Relaxed crystal structures

Hf2ZrN4 (Pnma), relaxed in r2SCAN:
{"group": "Pnma", "cell": {"a": 10.354, "b": 3.116, "c": 10.395}, "sites": [["Zr", "4c", 0.3642, 0.25, 0.419], ["Hf", "4c", 0.1402, 0.25, 0.2106], ["Hf", "4c", 0.1047, 0.25, 0.588], ["N", "4c", 0.223, 0.25, 0.7704], ["N", "4c", 0.2477, 0.25, 0.0303], ["N", "4c", 0.027, 0.25, 0.3851], ["N", "4c", 0.4766, 0.25, 0.6164]]}

Hf2ZrSiO8 (I-42m), relaxed in r2SCAN:
{"group": "I-42m", "cell": {"a": 4.944, "c": 10.433}, "sites": [["Hf", "4d", 0, 0.5, 0.25], ["Zr", "2a", 0, 0, 0], ["Si", "2b", 0, 0, 0.5], ["O", "8i", 0.1905, 0.1905, 0.1619], ["O", "8i", 0.2015, 0.2015, 0.4157]]}
